Relaxed structures from a DFT study of Ti(cyclo[CCHCHCHCH])Cl3 adsorbed on Si-terminated C49-TiSi2(021) (axes a < c < b)

They can include metastable forms and reference structures, such as a clean host or a free molecule. Learned potentials proposed many of the starting structures, and made any amorphous part.

A slab (C5Cl3H4Si60Ti31, net moment 0.5 μB), relaxed in rev-vdW-DF2 with the first 50 atoms held:
103
Lattice="11.7086 0 0 -1.6479 11.592 0 0 0 27.5" pbc="T T F"
Si 1.822 2.099 6
Si 10.859 4.418 6
Si 8.188 6.736 6
Si 5.517 9.055 6
Si 2.845 11.373 6
Si 8.806 2.053 6.371
Si 6.135 4.371 6.371
Si 3.464 6.689 6.371
Si 0.793 9.008 6.371
Si 9.83 11.326 6.371
Ti 7.108 0.096 7.026
Ti 4.437 2.414 7.026
Ti 1.766 4.732 7.026
Ti -0.906 7.051 7.026
Ti 8.132 9.369 7.026
Ti 11.299 2.226 7.299
Ti 8.627 4.544 7.299
Ti 5.956 6.863 7.299
Ti 3.285 9.181 7.299
Ti 0.614 11.499 7.299
Si 9.6 0.269 7.954
Si 6.929 2.587 7.954
Si 4.258 4.906 7.954
Si 1.586 7.224 7.954
Si -1.085 9.543 7.954
Si 4.876 0.222 8.325
Si 2.205 2.541 8.325
Si -0.466 4.859 8.325
Si 8.571 7.177 8.325
Si 5.9 9.496 8.325
Si 0.732 0.844 9.162
Si 9.77 3.162 9.162
Si 7.098 5.481 9.162
Si 4.427 7.799 9.162
Si 1.756 10.117 9.162
Si 7.717 0.797 9.533
Si 5.045 3.115 9.533
Si 2.374 5.434 9.533
Si -0.297 7.752 9.533
Si 8.74 10.07 9.533
Ti 3.347 1.158 10.188
Ti 0.676 3.477 10.188
Ti 9.713 5.795 10.188
Ti 7.042 8.114 10.188
Ti 4.371 10.432 10.188
Ti 10.209 0.97 10.46
Ti 7.538 3.289 10.46
Ti 4.866 5.607 10.46
Ti 2.195 7.926 10.46
Ti -0.476 10.244 10.46
Si 5.855 1.348 11.13
Si 3.17 3.675 11.127
Si 0.496 5.973 11.133
Si 9.534 8.283 11.134
Si 6.876 10.605 11.121
Si 1.094 1.284 11.473
Si 10.161 3.638 11.509
Si 7.505 5.942 11.519
Si 4.843 8.256 11.489
Si 2.123 10.537 11.477
Si 8.691 1.945 12.337
Si 6.019 4.229 12.31
Si 3.359 6.554 12.298
Si 0.665 8.855 12.32
Si 9.701 11.195 12.324
Si 3.925 1.862 12.794
Si 10.28 6.452 12.81
Si 7.62 8.771 12.8
Si 4.994 11.075 12.773
Si 1.238 4.154 12.862
Ti 11.218 2.168 13.313
Ti 5.905 6.811 13.31
Ti 3.253 9.078 13.287
Ti 0.516 11.424 13.291
Ti 8.556 4.488 13.359
Ti 3.803 4.372 13.595
Ti 1.121 6.676 13.608
Ti 10.143 8.996 13.612
Ti 7.48 11.319 13.608
Ti 6.451 2.051 13.664
Si 2.964 11.496 14.058
Si 2.003 2.302 14.249
Si -0.587 4.764 14.38
Si 8.481 7.077 14.37
Si 5.824 9.371 14.353
Si 3.57 6.815 14.6
Si 0.872 9.101 14.637
Si 9.911 11.429 14.644
Si 8.924 2.146 14.653
Si 6.182 4.552 14.705
Cl 5.733 0.837 15.8
C 2.674 2.749 15.962
H 2.566 4.98 16.204
C 2.799 4.01 16.636
Ti 4.986 3.054 16.656
H 3.011 0.678 16.762
C 3.017 1.752 16.942
Cl 6 5.288 16.912
C 3.211 3.785 17.977
C 3.315 2.383 18.169
Cl 6.444 2.439 18.307
H 3.404 4.553 18.722
H 3.615 1.883 19.086

A slab (C5Cl3H4Si60Ti31), relaxed in rev-vdW-DF2 with the first 50 atoms held:
103
Lattice="11.7086 0 0 -1.6479 11.592 0 0 0 27.5" pbc="T T F"
Si 1.822 2.099 6
Si 10.859 4.418 6
Si 8.188 6.736 6
Si 5.517 9.055 6
Si 2.845 11.373 6
Si 8.806 2.053 6.371
Si 6.135 4.371 6.371
Si 3.464 6.689 6.371
Si 0.793 9.008 6.371
Si 9.83 11.326 6.371
Ti 7.108 0.096 7.026
Ti 4.437 2.414 7.026
Ti 1.766 4.732 7.026
Ti -0.906 7.051 7.026
Ti 8.132 9.369 7.026
Ti 11.299 2.226 7.299
Ti 8.627 4.544 7.299
Ti 5.956 6.863 7.299
Ti 3.285 9.181 7.299
Ti 0.614 11.499 7.299
Si 9.6 0.269 7.954
Si 6.929 2.587 7.954
Si 4.258 4.906 7.954
Si 1.586 7.224 7.954
Si -1.085 9.543 7.954
Si 4.876 0.222 8.325
Si 2.205 2.541 8.325
Si -0.466 4.859 8.325
Si 8.571 7.177 8.325
Si 5.9 9.496 8.325
Si 0.732 0.844 9.162
Si 9.77 3.162 9.162
Si 7.098 5.481 9.162
Si 4.427 7.799 9.162
Si 1.756 10.117 9.162
Si 7.717 0.797 9.533
Si 5.045 3.115 9.533
Si 2.374 5.434 9.533
Si -0.297 7.752 9.533
Si 8.74 10.07 9.533
Ti 3.347 1.158 10.188
Ti 0.676 3.477 10.188
Ti 9.713 5.795 10.188
Ti 7.042 8.114 10.188
Ti 4.371 10.432 10.188
Ti 10.209 0.97 10.46
Ti 7.538 3.289 10.46
Ti 4.866 5.607 10.46
Ti 2.195 7.926 10.46
Ti -0.476 10.244 10.46
Si 5.847 1.333 11.129
Si 3.178 3.654 11.127
Si 0.507 5.98 11.148
Si 9.536 8.298 11.126
Si 6.862 10.613 11.129
Si 1.142 1.315 11.508
Si 10.151 3.602 11.488
Si 7.507 5.953 11.508
Si 4.836 8.276 11.511
Si 2.17 10.589 11.511
Si 8.7 1.93 12.328
Si 6.034 4.258 12.318
Si 3.364 6.579 12.326
Si 0.698 8.894 12.326
Si 9.733 11.21 12.318
Si 3.939 1.811 12.786
Si 1.278 4.133 12.831
Si 10.277 6.484 12.831
Si 7.604 8.792 12.786
Si 4.944 11.093 12.806
Ti 11.25 2.152 13.334
Ti 8.561 4.486 13.334
Ti 5.905 6.803 13.325
Ti 3.233 9.122 13.34
Ti 0.561 11.441 13.324
Ti 6.457 2.042 13.611
Ti 3.794 4.354 13.6
Ti 1.121 6.689 13.648
Ti 10.143 9.007 13.599
Ti 7.478 11.318 13.611
Si 2.158 2.383 14.34
Si -0.644 4.655 14.255
Si 8.42 7.109 14.339
Si 4.793 0.121 14.366
Si 5.811 9.399 14.367
Si 8.881 2.139 14.649
Si 6.214 4.456 14.636
Si 3.575 6.781 14.637
Si 0.868 9.131 14.637
Si 9.903 11.416 14.636
C 0.076 5.488 15.806
H 1.871 4.227 16.318
H 10.286 7.097 16.298
C 1.215 5.052 16.584
C -0.517 6.561 16.573
Cl -0.28 2.436 17.358
Cl 8.794 4.755 17.37
Ti 10.976 4.576 17.841
C 1.295 5.818 17.762
C 0.222 6.753 17.756
H -0.008 7.467 18.543
H 2.029 5.693 18.555
Cl -0.647 4.662 20.055

A slab (C5Cl3H4Si60Ti31), relaxed in rev-vdW-DF2 with the first 50 atoms held:
103
Lattice="11.7086 0 0 -1.6479 11.592 0 0 0 27.5" pbc="T T F"
Si 1.822 2.099 6
Si 10.859 4.418 6
Si 8.188 6.736 6
Si 5.517 9.055 6
Si 2.845 11.373 6
Si 8.806 2.053 6.371
Si 6.135 4.371 6.371
Si 3.464 6.689 6.371
Si 0.793 9.008 6.371
Si 9.83 11.326 6.371
Ti 7.108 0.096 7.026
Ti 4.437 2.414 7.026
Ti 1.766 4.732 7.026
Ti -0.906 7.051 7.026
Ti 8.132 9.369 7.026
Ti 11.299 2.226 7.299
Ti 8.627 4.544 7.299
Ti 5.956 6.863 7.299
Ti 3.285 9.181 7.299
Ti 0.614 11.499 7.299
Si 9.6 0.269 7.954
Si 6.929 2.587 7.954
Si 4.258 4.906 7.954
Si 1.586 7.224 7.954
Si -1.085 9.543 7.954
Si 4.876 0.222 8.325
Si 2.205 2.541 8.325
Si -0.466 4.859 8.325
Si 8.571 7.177 8.325
Si 5.9 9.496 8.325
Si 0.732 0.844 9.162
Si 9.77 3.162 9.162
Si 7.098 5.481 9.162
Si 4.427 7.799 9.162
Si 1.756 10.117 9.162
Si 7.717 0.797 9.533
Si 5.045 3.115 9.533
Si 2.374 5.434 9.533
Si -0.297 7.752 9.533
Si 8.74 10.07 9.533
Ti 3.347 1.158 10.188
Ti 0.676 3.477 10.188
Ti 9.713 5.795 10.188
Ti 7.042 8.114 10.188
Ti 4.371 10.432 10.188
Ti 10.209 0.97 10.46
Ti 7.538 3.289 10.46
Ti 4.866 5.607 10.46
Ti 2.195 7.926 10.46
Ti -0.476 10.244 10.46
Si 5.834 1.333 11.135
Si 3.166 3.661 11.142
Si 0.534 5.965 11.11
Si 9.54 8.309 11.12
Si 6.863 10.618 11.131
Si 1.14 1.308 11.513
Si 10.176 3.611 11.498
Si 7.475 5.89 11.469
Si 4.806 8.239 11.48
Si 2.135 10.596 11.495
Si 8.701 1.917 12.319
Si 5.989 4.221 12.315
Si 0.678 8.872 12.329
Si 9.735 11.196 12.329
Si 3.414 6.646 12.553
Si 10.342 6.463 12.692
Si 3.908 1.827 12.791
Si 1.225 4.121 12.802
Si 7.623 8.818 12.805
Si 4.948 11.119 12.797
Ti 11.236 2.151 13.34
Ti 8.573 4.438 13.306
Ti 5.967 6.785 13.305
Ti 3.225 9.231 13.288
Ti 0.561 11.435 13.332
Ti 6.451 2.05 13.613
Ti 3.73 4.333 13.622
Ti 1.073 6.671 13.607
Ti 10.202 8.965 13.613
Ti 7.492 11.315 13.614
Si 8.4 6.876 14.041
Si 4.769 0.154 14.343
Si 2.088 2.39 14.333
Si -0.657 4.779 14.297
Si 5.834 9.44 14.417
Si 8.867 2.129 14.639
Si 6.162 4.468 14.627
Si 9.925 11.408 14.641
Si 1.035 9.131 14.759
Si 4.264 7.657 14.949
Cl 2.203 5.742 15.673
Cl 9.387 7.765 15.843
Ti 0.101 6.978 16.387
C 0.995 9.069 16.643
H -1.113 9.713 17.041
H 2.848 7.918 17.157
C -0.258 9.113 17.343
C 1.823 8.181 17.408
Cl -0.718 5.125 17.484
C 1.082 7.658 18.492
C -0.212 8.236 18.45
H -1.03 8.022 19.135
H 1.428 6.918 19.21

A slab (C5Cl3H4Si60Ti31), relaxed in rev-vdW-DF2 with the first 50 atoms held:
103
Lattice="11.7086 0 0 -1.6479 11.592 0 0 0 27.5" pbc="T T F"
Si 1.822 2.099 6
Si 10.859 4.418 6
Si 8.188 6.736 6
Si 5.517 9.055 6
Si 2.845 11.373 6
Si 8.806 2.053 6.371
Si 6.135 4.371 6.371
Si 3.464 6.689 6.371
Si 0.793 9.008 6.371
Si 9.83 11.326 6.371
Ti 7.108 0.096 7.026
Ti 4.437 2.414 7.026
Ti 1.766 4.732 7.026
Ti -0.906 7.051 7.026
Ti 8.132 9.369 7.026
Ti 11.299 2.226 7.299
Ti 8.627 4.544 7.299
Ti 5.956 6.863 7.299
Ti 3.285 9.181 7.299
Ti 0.614 11.499 7.299
Si 9.6 0.269 7.954
Si 6.929 2.587 7.954
Si 4.258 4.906 7.954
Si 1.586 7.224 7.954
Si -1.085 9.543 7.954
Si 4.876 0.222 8.325
Si 2.205 2.541 8.325
Si -0.466 4.859 8.325
Si 8.571 7.177 8.325
Si 5.9 9.496 8.325
Si 0.732 0.844 9.162
Si 9.77 3.162 9.162
Si 7.098 5.481 9.162
Si 4.427 7.799 9.162
Si 1.756 10.117 9.162
Si 7.717 0.797 9.533
Si 5.045 3.115 9.533
Si 2.374 5.434 9.533
Si -0.297 7.752 9.533
Si 8.74 10.07 9.533
Ti 3.347 1.158 10.188
Ti 0.676 3.477 10.188
Ti 9.713 5.795 10.188
Ti 7.042 8.114 10.188
Ti 4.371 10.432 10.188
Ti 10.209 0.97 10.46
Ti 7.538 3.289 10.46
Ti 4.866 5.607 10.46
Ti 2.195 7.926 10.46
Ti -0.476 10.244 10.46
Si 5.848 1.341 11.143
Si 3.177 3.654 11.134
Si 0.487 5.98 11.148
Si 9.554 8.297 11.173
Si 6.867 10.612 11.15
Si 1.148 1.319 11.504
Si 10.182 3.641 11.503
Si 7.496 5.924 11.488
Si 4.805 8.247 11.466
Si 2.159 10.584 11.502
Si 8.708 1.939 12.312
Si 6.028 4.231 12.3
Si 3.336 6.557 12.302
Si 0.669 8.896 12.332
Si 9.747 11.201 12.316
Si 3.927 1.824 12.818
Si 1.26 4.152 12.812
Si 10.266 6.469 12.901
Si 7.643 8.767 12.854
Si 4.955 11.113 12.902
Ti 5.858 6.769 13.226
Ti 11.258 2.192 13.309
Ti 8.571 4.461 13.308
Ti 3.243 9.113 13.302
Ti 0.569 11.447 13.325
Ti 6.463 2.071 13.643
Ti 3.817 4.364 13.612
Ti 1.116 6.694 13.618
Ti 7.526 11.354 13.563
Ti 10.155 9.011 13.757
Si 8.252 6.912 14.337
Si 5.744 9.233 14.271
Si 4.762 0.139 14.386
Si 2.127 2.461 14.366
Si -0.529 4.734 14.374
Si 8.899 2.156 14.625
Si 3.558 6.786 14.604
Si 0.968 9.138 14.628
Si 9.95 11.504 14.61
Si 6.225 4.507 14.678
C 6.235 9.163 16.096
Cl 10.014 8.527 16.275
H 7.954 10.595 16.326
Cl 6.749 5.391 16.849
C 7.259 9.891 16.784
H 4.814 7.626 16.91
Ti 7.89 7.603 16.931
C 5.619 8.334 17.091
C 7.263 9.523 18.149
C 6.24 8.558 18.339
Cl 8.918 6.791 18.763
H 7.957 9.88 18.906
H 6.012 8.042 19.269

A slab (C5Cl3H4Si60Ti31, net moment 0.5 μB), relaxed in rev-vdW-DF2 with the first 50 atoms held:
103
Lattice="11.7086 0 0 -1.6479 11.592 0 0 0 27.5" pbc="T T F"
Si 1.822 2.099 6
Si 10.859 4.418 6
Si 8.188 6.736 6
Si 5.517 9.055 6
Si 2.845 11.373 6
Si 8.806 2.053 6.371
Si 6.135 4.371 6.371
Si 3.464 6.689 6.371
Si 0.793 9.008 6.371
Si 9.83 11.326 6.371
Ti 7.108 0.096 7.026
Ti 4.437 2.414 7.026
Ti 1.766 4.732 7.026
Ti -0.906 7.051 7.026
Ti 8.132 9.369 7.026
Ti 11.299 2.226 7.299
Ti 8.627 4.544 7.299
Ti 5.956 6.863 7.299
Ti 3.285 9.181 7.299
Ti 0.614 11.499 7.299
Si 9.6 0.269 7.954
Si 6.929 2.587 7.954
Si 4.258 4.906 7.954
Si 1.586 7.224 7.954
Si -1.085 9.543 7.954
Si 4.876 0.222 8.325
Si 2.205 2.541 8.325
Si -0.466 4.859 8.325
Si 8.571 7.177 8.325
Si 5.9 9.496 8.325
Si 0.732 0.844 9.162
Si 9.77 3.162 9.162
Si 7.098 5.481 9.162
Si 4.427 7.799 9.162
Si 1.756 10.117 9.162
Si 7.717 0.797 9.533
Si 5.045 3.115 9.533
Si 2.374 5.434 9.533
Si -0.297 7.752 9.533
Si 8.74 10.07 9.533
Ti 3.347 1.158 10.188
Ti 0.676 3.477 10.188
Ti 9.713 5.795 10.188
Ti 7.042 8.114 10.188
Ti 4.371 10.432 10.188
Ti 10.209 0.97 10.46
Ti 7.538 3.289 10.46
Ti 4.866 5.607 10.46
Ti 2.195 7.926 10.46
Ti -0.476 10.244 10.46
Si 5.84 1.328 11.134
Si 3.181 3.65 11.121
Si 0.513 5.985 11.13
Si 9.536 8.312 11.127
Si 6.862 10.611 11.133
Si 1.148 1.301 11.488
Si 10.137 3.582 11.477
Si 7.46 5.921 11.473
Si 4.819 8.275 11.509
Si 2.163 10.579 11.519
Si 8.679 1.9 12.319
Si 6.006 4.24 12.324
Si 3.348 6.582 12.337
Si 0.677 8.866 12.31
Si 9.725 11.191 12.297
Si 3.926 1.817 12.799
Si 1.299 4.121 12.775
Si 10.291 6.5 12.794
Si 4.937 11.089 12.811
Si 7.603 8.791 12.861
Ti 11.266 2.123 13.286
Ti 8.53 4.469 13.292
Ti 5.875 6.805 13.313
Ti 0.563 11.449 13.309
Ti 3.214 9.125 13.359
Ti 6.449 2.041 13.612
Ti 3.785 4.364 13.608
Ti 10.169 9.009 13.596
Ti 7.487 11.313 13.609
Ti 1.108 6.689 13.666
Si 10.976 4.54 14.059
Si 8.368 6.94 14.248
Si 4.786 0.123 14.37
Si 2.13 2.415 14.353
Si 5.779 9.402 14.38
Si 8.886 2.146 14.637
Si 6.215 4.473 14.644
Si 9.937 11.454 14.599
Si 3.581 6.783 14.653
Si 0.841 9.191 14.706
Cl 0.388 5.476 15.8
C 9.036 7.393 15.959
H 8.929 9.624 16.193
C 9.162 8.656 16.628
Ti -0.36 7.698 16.654
H 9.371 5.325 16.768
C 9.378 6.399 16.943
Cl 0.659 9.931 16.91
C 9.573 8.436 17.97
C 9.676 7.035 18.169
Cl 1.097 7.081 18.307
H 9.766 9.206 18.713
H 9.974 6.538 19.087
